Relaxed surfaces of SrBa2NiNb2O9 (P-3m1)

Miller indices refer to the conventional cell with roughly a = 5.7 Å, c = 7.0 Å. A slab's termination, or an adsorbate's site, needn't be the most stable one. Unless it was free, the lattice is the bulk crystal's, which may come from another functional.

A (10-12) slab (8 Ba, 8 Nb, 4 Ni, 36 O and 4 Sr atoms), relaxed in r2SCAN:
60
Lattice="5.7054 0 0 0 12.1472 0 0 0 27.2934" pbc="T T F"
O 0.052 2.044 7.612
Ba 2.902 9.536 8.443
O 0.052 9.76 8.533
Nb 0.052 3.574 8.589
O 1.56 4.643 8.807
O 4.248 4.642 8.808
O 2.861 11.971 9.344
Sr 0.073 0.123 9.435
Ni 2.904 6.028 9.459
O 1.5 7.521 9.769
O 4.302 7.523 9.764
Nb 0.05 8.737 10.108
O 0.053 2.717 10.264
Ba 2.904 2.722 10.403
O 4.303 10.073 10.832
O 1.483 10.066 10.851
Ba 0.049 5.49 11.274
O 2.905 5.45 11.349
Nb 2.901 11.53 11.251
O 1.484 0.667 11.635
O 4.32 0.664 11.616
O 0.035 8.06 12.186
Sr 2.901 8.209 12.193
Ni 0.048 2.05 12.268
O 1.494 3.461 12.749
O 4.299 3.451 12.749
O 2.901 10.857 13.116
Nb 2.901 4.714 13.171
Ba 0.047 10.877 13.159
O 1.483 6.13 13.641
O 4.336 6.108 13.654
Ba 2.9 1.36 14.136
Nb 0.048 7.524 14.124
O 0.048 1.381 14.178
O 1.446 8.786 14.545
O 4.346 8.776 14.546
Ni 2.901 10.188 15.027
Sr 0.048 4.029 15.101
O 2.888 4.177 15.108
O 1.467 11.573 15.677
O 4.337 11.571 15.66
O 0.053 6.787 15.946
Nb 0.049 0.707 16.043
Ba 2.902 6.748 16.021
O 4.336 2.172 16.444
O 1.451 2.165 16.462
Ba 0.05 9.515 16.892
O 2.905 9.521 17.03
Nb 2.903 3.501 17.187
O 1.449 4.715 17.53
O 4.353 4.717 17.525
Ni 0.051 6.209 17.835
Sr 2.924 12.115 17.86
O 0.011 0.266 17.95
O 1.394 7.596 18.487
O 4.413 7.595 18.487
Nb 2.904 8.664 18.705
O 2.904 2.478 18.762
Ba 0.049 2.702 18.851
O 2.905 10.194 19.683

A (10-10) slab (16 Ba, 16 Nb, 8 Ni, 72 O and 8 Sr atoms), relaxed in r2SCAN:
120
Lattice="7.0639 0 0 0 11.4108 0 0 0 35.5642" pbc="T T F"
O 0.358 9.196 8.065
Sr 0.074 0.162 8.156
O 6.856 2.598 8.16
Ni 3.208 5.792 8.37
O 2.509 7.46 8.523
O 2.362 4.208 8.621
O 2.145 1.344 8.834
Nb 1.187 2.869 9.38
Ba 4.617 2.759 9.472
O 4.706 5.703 9.532
Nb 1.152 8.434 9.545
O 5.038 11.323 9.499
Ba 4.779 8.585 9.556
O 0.065 7.136 10.321
O 7.046 4.274 10.468
O 0.047 1.424 10.554
O 0.19 9.985 10.562
O 2.522 8.759 10.887
Nb 5.879 0.024 11.216
Ba 2.412 0.088 11.232
O 2.27 2.915 11.151
Nb 5.796 5.606 11.163
Ba 2.336 5.616 11.302
O 4.827 7.137 11.928
O 4.738 1.393 11.958
O 4.722 4.304 11.981
O 4.85 9.988 12.012
Sr 0.108 2.835 12.772
Ni 3.51 2.851 12.812
O 7.02 5.729 12.829
Ni 3.571 8.591 12.781
Sr 6.993 8.588 12.896
O 7.034 0.05 12.957
O 2.247 7.136 13.59
O 2.29 1.425 13.688
O 2.271 4.321 13.682
O 2.282 10.015 13.653
Nb 1.257 0.004 14.495
Ba 4.693 0.022 14.49
O 4.802 2.862 14.489
Nb 1.23 5.741 14.497
Ba 4.688 5.731 14.48
O 4.784 8.564 14.509
O 0.005 4.323 15.32
O 0.005 7.16 15.308
O 0.008 9.994 15.33
O 0.03 1.448 15.375
O 2.297 0.001 16.127
Ba 2.381 2.875 16.122
Nb 5.816 2.864 16.117
O 2.298 5.757 16.087
Ba 2.379 8.581 16.138
Nb 5.812 8.588 16.157
O 4.778 1.472 16.947
O 4.782 4.282 16.931
O 4.792 7.166 16.954
O 4.778 9.991 16.957
Sr 0.032 0.021 17.772
Ni 3.527 0.022 17.787
O 7.062 2.888 17.792
Ni 3.537 5.728 17.777
Sr 7.032 5.727 17.792
O 0.002 8.594 17.772
O 2.272 1.46 18.61
O 2.286 4.286 18.607
O 2.285 7.177 18.617
O 2.282 9.987 18.633
Nb 1.252 2.882 19.407
Ba 4.685 2.876 19.426
O 4.767 5.707 19.437
Nb 1.248 8.569 19.448
Ba 4.683 8.581 19.442
O 4.766 0.051 19.477
O 7.056 4.288 20.235
O 7.034 7.153 20.189
O 7.059 10.028 20.244
O 7.059 1.455 20.256
Ba 2.376 0.025 21.084
Nb 5.834 0.035 21.067
O 2.28 2.859 21.056
Ba 2.371 5.727 21.074
Nb 5.806 5.709 21.07
O 2.262 8.567 21.075
O 4.782 4.309 21.911
O 4.774 7.131 21.876
O 4.793 10.026 21.882
O 4.817 1.431 21.974
O 0.03 5.755 22.608
O 0.044 0.024 22.735
Sr 0.071 2.882 22.668
Ni 3.493 2.886 22.783
Sr 6.956 8.541 22.793
Ni 3.554 8.556 22.752
O 2.237 1.432 23.636
O 2.214 4.283 23.552
O 2.326 7.098 23.606
O 2.341 10.009 23.584
Nb 1.185 5.73 24.349
Ba 4.652 5.793 24.333
Ba 4.728 11.321 24.262
O 4.794 8.62 24.413
Nb 1.267 11.312 24.401
O 4.542 3.053 24.677
O 6.873 4.279 25.002
O 7.017 7.13 25.01
O 0.018 9.979 25.096
O 6.999 1.431 25.243
Nb 5.912 2.728 26.019
Ba 2.285 2.879 26.008
O 2.358 11.409 26.032
O 2.026 5.618 26.065
Ba 2.447 8.464 26.092
Nb 5.876 8.575 26.184
O 4.918 7.05 26.73
O 4.702 9.914 26.943
O 4.555 1.755 27.041
Ni 3.856 0.086 27.194
Sr 6.99 5.868 27.408
O 0.207 8.303 27.404
O 6.706 3.491 27.499

A (01-11) slab (12 Ba, 12 Nb, 6 Ni, 54 O and 6 Sr atoms), relaxed in r2SCAN with the first 36 atoms held:
90
Lattice="9.0802 0 0 3.5849 10.8331 0 0 0 27.9466" pbc="T T F"
Ni 0.955 2.689 11.949
O 5.495 2.689 11.949
O 6.392 5.397 11.949
Ni 2.748 8.105 11.949
O 7.288 8.105 11.949
O 8.184 10.814 11.949
Ba 7.343 0.575 12.636
O 8.155 3.311 12.598
Ba 9.136 5.991 12.636
O 9.948 8.727 12.598
O 1.021 1.146 13.349
O 1.928 3.887 13.349
Nb 6.469 3.869 13.341
O 2.814 6.563 13.349
O 3.721 9.304 13.349
Nb 8.261 9.286 13.341
Sr 3.703 1.779 13.973
O 4.599 4.488 13.973
Sr 5.495 7.196 13.973
O 6.392 9.904 13.973
O 6.384 2.413 14.598
Nb 2.729 5.107 14.606
O 7.27 5.088 14.598
O 8.177 7.829 14.598
Nb 4.522 10.523 14.606
O 9.062 10.505 14.598
O 8.331 0.248 15.349
Ba 9.143 2.984 15.311
O 10.123 5.665 15.349
Ba 10.935 8.401 15.311
O 1.91 0.87 15.998
Ni 6.451 0.87 15.998
O 2.807 3.579 15.998
O 3.703 6.287 15.998
Ni 8.243 6.287 15.998
O 4.599 8.995 15.998
O 2.11 5.517 8.103
O 4.32 10.769 8.203
O 10.792 9.664 8.283
O 8.79 4.191 8.405
Ni 5.983 10.048 8.399
Ba 3.488 7.583 8.534
Ba 1.791 2.495 8.581
O 6.23 8.438 9.237
Nb 8.126 0.066 9.318
O 3.683 0.233 9.268
O 4.525 2.941 9.346
Nb 9.783 5.503 9.298
O 5.49 5.691 9.383
O 6.45 0.926 9.937
Sr 7.003 3.57 9.913
O 8.19 6.538 9.877
Sr 9.048 8.956 10.05
O 9.08 1.572 10.32
O 10.82 7.02 10.387
Nb 4.5 1.519 10.501
Nb 6.267 6.915 10.494
O 10.208 4.285 10.669
O 11.976 9.7 10.684
O 2.817 2.017 11.283
Ba 3.65 4.833 11.256
O 4.614 7.493 11.301
Ba 5.454 10.239 11.393
O 4.568 1.438 16.615
Ba 7.336 9.633 16.558
Ba 5.578 4.189 16.689
O 6.365 6.917 16.695
O 7.28 2.235 17.285
O 9.059 7.66 17.252
Nb 4.673 7.418 17.447
Nb 2.941 2.073 17.452
O 8.392 4.799 17.559
O 10.153 10.246 17.647
Sr 3.702 10.641 17.878
Sr 2.076 5.258 18.048
O 2.769 8.17 17.991
O 1.145 2.826 18.075
O 3.865 3.186 18.577
O 4.566 6.003 18.591
Nb 9.985 8.438 18.624
O 2.852 0.541 18.675
Nb 8.335 2.986 18.66
O 5.498 8.696 18.71
Ba 5.653 1.209 19.384
Ba 7.335 6.302 19.395
Ni 6.744 9.764 19.535
O 8.341 1.337 19.552
O 10.021 6.905 19.659
O 8.508 9.309 19.698
O 7.232 3.843 19.867

A (11-20) slab (8 Ba, 8 Nb, 4 Ni, 36 O and 4 Sr atoms), relaxed in r2SCAN with the first 24 atoms held:
60
Lattice="7.0639 0 0 0 9.8821 0 0 0 27.2108" pbc="T T F"
O 0 0 12.179
Nb 1.252 1.647 12.179
Ba 4.688 1.647 12.179
O 2.281 3.274 12.179
Sr 0 4.941 12.179
Ni 3.532 4.941 12.179
O 4.783 6.608 12.179
Ba 2.376 8.235 12.179
Nb 5.812 8.235 12.179
O 2.281 0.833 13.588
O 0 2.471 13.605
O 4.783 4.108 13.623
O 2.281 5.774 13.623
O 0 7.412 13.605
O 4.783 9.049 13.588
Sr 0 0 15.032
Ni 3.532 0 15.032
O 4.783 1.667 15.032
Ba 2.376 3.294 15.032
Nb 5.812 3.294 15.032
O 0 4.941 15.032
Nb 1.252 6.588 15.032
Ba 4.688 6.588 15.032
O 2.281 8.215 15.032
O 4.726 4.01 8.028
O 2.217 5.838 7.968
O 6.892 7.655 8.291
Ba 4.67 6.594 9.007
Nb 1.245 6.778 9.172
O 4.922 1.507 9.274
Ba 2.326 3.571 9.299
O 2.368 8.387 9.306
Nb 5.702 3.371 9.4
O 6.996 4.848 9.42
Ni 3.594 0.052 9.56
Sr 7.04 9.781 9.555
O 0.076 2.362 10.621
O 2.314 0.873 10.727
O 2.269 5.822 10.71
O 4.828 9.026 10.697
O 4.683 4.009 10.801
O 0.062 7.472 10.915
O 0.062 2.531 16.296
O 4.683 8.95 16.41
O 2.269 0.881 16.5
O 4.828 4.085 16.514
O 2.313 5.814 16.484
O 0.076 7.303 16.59
Sr 7.04 4.84 17.656
Ni 3.594 4.993 17.65
Nb 5.702 8.312 17.811
O 6.996 9.789 17.791
O 2.368 3.446 17.905
O 4.922 6.448 17.936
Ba 2.326 8.513 17.912
Nb 1.245 1.837 18.039
Ba 4.67 1.653 18.204
O 6.892 2.714 18.919
O 2.217 0.897 19.243
O 4.726 8.951 19.182

A (11-21) slab (16 Ba, 16 Nb, 8 Ni, 72 O and 8 Sr atoms), relaxed in r2SCAN with the first 44 atoms held:
120
Lattice="9.8821 0 0 0 15.2364 0 0 0 27.2856" pbc="T T F"
O 8.215 0.021 11.852
O 3.274 7.639 11.852
Ba 8.235 7.552 11.887
Ba 3.294 15.17 11.887
O 2.471 2.671 12.32
O 7.412 2.671 12.32
Ni 4.941 6.48 12.32
O 2.471 10.289 12.32
O 7.412 10.289 12.32
Ni 0 14.098 12.32
O 6.608 5.32 12.789
Ba 1.647 5.407 12.753
O 1.667 12.938 12.789
Ba 6.588 13.026 12.753
O 5.774 0.549 13.158
O 0.833 0.562 13.19
Nb 8.235 4.365 13.174
O 0.833 8.167 13.158
O 5.774 8.18 13.19
Nb 3.294 11.983 13.174
O 0 3.205 13.643
Sr 4.941 3.205 13.643
Sr 0 10.823 13.643
O 4.941 10.823 13.643
Nb 1.647 2.044 14.111
O 9.049 5.848 14.095
O 4.108 5.86 14.127
Nb 6.588 9.662 14.111
O 4.108 13.466 14.095
O 9.049 13.479 14.127
Ba 8.235 1.002 14.532
O 3.274 1.09 14.497
Ba 3.294 8.62 14.532
O 8.215 8.708 14.497
O 2.471 3.739 14.965
O 7.412 3.739 14.965
Ni 0 7.548 14.965
O 2.471 11.357 14.965
O 7.412 11.357 14.965
Ni 4.941 15.166 14.965
O 1.667 6.388 15.434
Ba 6.588 6.476 15.398
O 6.608 14.006 15.434
Ba 1.647 14.094 15.398
O 5.923 6.04 7.962
O 0.866 13.687 8.038
O 0.258 1.055 8.536
O 5.15 8.624 8.608
Sr 9.795 8.764 8.756
O 4.072 3.905 8.893
Nb 6.532 7.443 8.923
O 9.14 11.171 8.864
Nb 1.623 15.102 8.918
Ba 8.305 14.359 9.049
O 8.48 6.656 9.083
Ba 3.403 6.454 9.208
O 3.335 14.019 9.297
O 2.298 9.305 9.702
O 2.565 1.547 9.843
O 7.5 1.685 9.812
Ba 6.515 4.14 9.818
O 7.548 9.152 9.78
Ni 0.007 5.524 9.892
Ni 4.899 13.173 9.887
Ba 1.576 11.954 9.963
O 1.521 4.262 10.132
O 6.49 11.893 10.053
Nb 3.242 3.269 10.371
Nb 8.139 10.977 10.401
O 0.902 7.109 10.48
O 5.899 6.916 10.609
O 0.881 14.661 10.608
O 5.865 14.664 10.559
Sr 0.007 2.045 10.827
Sr 4.948 9.71 10.809
O 4.973 2.239 11.098
O 9.866 9.753 11.108
Nb 6.583 1.036 11.329
Nb 1.684 8.682 11.41
O 9.001 12.423 11.386
O 3.999 4.827 11.477
O 9.027 4.808 11.482
O 4.122 12.33 11.484
Nb 3.251 5.376 15.779
Nb 8.223 13.023 15.848
O 0.864 1.763 15.94
O 0.908 9.18 15.87
O 5.837 9.299 15.939
O 5.806 1.547 15.981
Sr 0.001 4.265 16.019
Sr 4.964 11.916 16.053
O 5.038 4.299 16.25
O 0.022 11.824 16.283
Nb 6.633 3 16.813
Nb 1.613 10.672 16.848
O 9.003 14.565 16.798
O 4.116 6.873 16.895
O 9.045 7.046 16.874
O 4.119 14.609 16.914
Ba 3.306 2.145 17.13
O 3.326 9.686 17.212
O 8.281 2.115 17.259
Ba 8.195 9.989 17.288
Ni 9.864 0.91 17.418
Ni 4.865 8.563 17.399
O 7.209 12.386 17.45
O 2.626 4.732 17.594
O 2.577 12.393 17.696
O 7.431 4.858 17.805
Ba 1.569 7.544 18.035
Ba 6.544 14.853 18.114
O 1.662 0.149 18.237
O 5.628 2.834 18.399
Nb 8.058 6.545 18.361
O 6.482 7.605 18.393
O 0.768 10.057 18.364
Nb 3.045 14.086 18.355
Sr 4.866 5.153 18.549
O 9.283 6.668 19.654
O 4.269 14.22 19.651

A (0001) slab (8 Ba, 8 Nb, 4 Ni, 36 O and 4 Sr atoms), relaxed in r2SCAN with the first 22 atoms held:
60
Lattice="5.7054 0 0 0 9.8821 0 0 0 29.9278" pbc="T T F"
Nb 0 3.294 12.684
Nb 2.853 8.235 12.684
O 0 1.667 13.713
O 1.409 4.108 13.713
O 4.296 4.108 13.713
O 2.853 6.608 13.713
O 1.444 9.049 13.713
O 4.262 9.049 13.713
Ba 2.853 1.647 13.807
Ba 0 6.588 13.807
Ni 0 0 14.964
Ni 2.853 4.941 14.964
Ba 0 3.294 16.12
Ba 2.853 8.235 16.12
O 1.444 0.833 16.215
O 4.262 0.833 16.215
O 2.853 3.274 16.215
O 1.409 5.774 16.215
O 4.296 5.774 16.215
O 0 8.215 16.215
Nb 2.853 1.647 17.244
Nb 0 6.588 17.244
Ni 0 0.005 8.521
O 1.477 0.883 9.021
O 4.228 0.883 9.021
Ba 0 3.427 9.023
O 0 8.161 9.001
Ba 2.853 8.079 9.11
O 2.853 3.305 9.301
O 1.411 5.765 9.265
O 4.294 5.765 9.265
Nb 0 6.549 10.146
Nb 2.853 1.698 10.153
Sr 2.853 4.954 11.324
O 1.397 2.41 11.419
O 4.308 2.41 11.419
O 0 4.916 11.44
O 1.422 7.476 11.432
O 4.284 7.476 11.432
O 2.853 9.857 11.402
Sr 0 9.872 11.683
Sr 2.853 4.952 18.245
O 2.853 0.025 18.488
O 1.456 2.531 18.509
O 4.25 2.531 18.509
O 0 4.966 18.526
O 1.431 7.348 18.496
O 4.275 7.348 18.496
Sr 0 9.869 18.604
Nb 0 3.243 19.775
Nb 2.853 8.275 19.782
O 0 1.636 20.627
O 1.441 9.058 20.664
O 4.264 9.058 20.664
Ba 0 6.743 20.817
Ba 2.853 1.514 20.904
O 1.375 4.057 20.908
O 4.33 4.057 20.908
O 2.853 6.661 20.925
Ni 2.853 4.935 21.407

A (21-32) slab (16 Ba, 16 Nb, 8 Ni, 72 O and 8 Sr atoms, net moment 0.6 μB), relaxed in r2SCAN with the first 45 atoms held:
120
Lattice="9.0802 0 0 1.9104 13.2837 0 0 0 28.7014" pbc="T T F"
Nb 2.884 4.007 12.031
O 7.424 4.022 12.017
Ba 3.765 10.609 11.987
O 4.57 3.102 12.24
O 10.087 9.726 12.221
O 1.91 2.256 12.547
Ni 6.451 2.256 12.547
Sr 7.406 8.898 12.547
O 8.331 1.411 12.853
O 4.724 8.071 12.873
Nb 0.937 0.506 13.062
O 5.477 0.491 13.076
Ba 1.966 7.187 13.107
O 8.302 6.319 13.372
O 4.717 12.961 13.372
Ba 5.558 5.45 13.638
O 2.046 12.147 13.668
Nb 6.587 12.132 13.682
O 2.8 4.567 13.872
O 8.273 11.227 13.891
Sr 9.198 3.739 14.198
O 5.613 10.381 14.198
Ni 10.153 10.381 14.198
O 6.517 2.912 14.524
O 2.953 9.536 14.504
Nb 4.64 8.631 14.713
O 9.18 8.616 14.727
Ba 3.758 2.029 14.758
O 1.014 1.16 15.023
O 6.51 7.802 15.023
Ba 7.35 0.291 15.288
O 3.839 6.988 15.319
Nb 8.379 6.973 15.333
O 0.986 6.068 15.542
O 6.502 12.692 15.522
Ni 2.866 5.222 15.849
O 7.406 5.222 15.849
Sr 3.821 11.864 15.849
O 4.746 4.377 16.155
O 10.219 11.037 16.175
O 1.893 3.457 16.378
Nb 6.432 3.472 16.364
Ba 7.461 10.153 16.409
O 8.302 2.643 16.674
O 4.717 9.285 16.674
O 2.416 3.99 7.475
O 6.31 10.045 7.946
O 4.578 1.778 8.218
O 7.139 2.591 8.223
Nb 2.839 2.451 8.312
Ba 3.754 9.217 8.269
O 1.608 1.09 8.538
O 10.123 8.213 8.618
Ba 7.39 7.752 8.704
Nb 6.488 1.019 8.858
O 4.607 6.84 8.959
O 8.106 0.107 9.063
Sr 2.079 6.037 9.302
O 7.302 12.593 9.337
Ni 2.8 12.627 9.357
O 4.64 11.711 9.537
Ba 5.624 4.379 9.616
O 8.365 5.195 9.558
Nb 6.368 10.874 9.577
O 1.979 10.78 9.739
O 2.838 3.166 10.072
O 8.262 9.922 10.106
Ba 9.057 2.531 10.284
Nb 10.132 9.185 10.274
O 5.621 9.221 10.428
O 6.292 1.609 10.612
O 2.797 8.256 10.666
Ni 4.67 7.446 10.851
Sr 3.773 0.618 11.017
O 9.17 7.411 11.042
O 6.517 6.555 11.173
O 2.944 13.265 11.23
O 3.692 5.602 11.372
Nb 8.235 5.706 11.358
Ba 9.215 12.22 11.428
O 1.052 4.791 11.683
O 6.461 11.527 11.781
Ba 1.995 8.481 16.844
Nb 1.082 1.824 16.936
O 5.637 1.804 16.959
O 2.744 0.908 17.234
O 8.333 7.533 17.198
Sr 5.635 6.652 17.437
O 0.112 0.073 17.513
Ni 4.652 0.059 17.509
O 2.834 5.896 17.777
O 8.442 12.473 17.829
Ba 9.177 5.033 17.951
Nb 10.173 11.629 18.047
O 5.599 11.57 18.068
O 6.483 4.081 18.298
O 2.927 10.725 18.257
Ba 3.86 3.096 18.66
Nb 4.892 9.869 18.691
O 9.337 9.924 18.739
O 0.974 2.343 18.894
O 6.603 9.112 18.905
Sr 7.285 1.576 18.968
Ni 8.404 8.175 19.055
O 3.858 8.127 19.179
O 4.74 0.694 19.508
Nb 2.911 6.338 19.547
O 7.558 6.496 19.62
Ba 3.916 13.092 19.615
O 1.338 7.429 19.735
O 4.723 5.523 19.884
O 10.304 12.169 19.953
Ba 7.456 11.676 20.128
O 2.063 4.729 20.198
Ni 0.634 3.547 20.417
Sr 2.167 9.712 20.388
O 4.543 10.596 20.409
O 7.871 3.559 20.545
Nb 6.637 5.125 20.453
O 6.477 5.506 22.133
